Relaxed crystal structures

Ag2MnTe2 (Ibam), relaxed in PBE:
{"group": "Ibam", "cell": {"a": 6.65, "b": 11.863, "c": 5.903}, "sites": [["Ag", "8j", 0.1473, 0.3981, 0], ["Mn", "4a", 0, 0, 0.25], ["Te", "8j", 0.2218, 0.1409, 0]]}
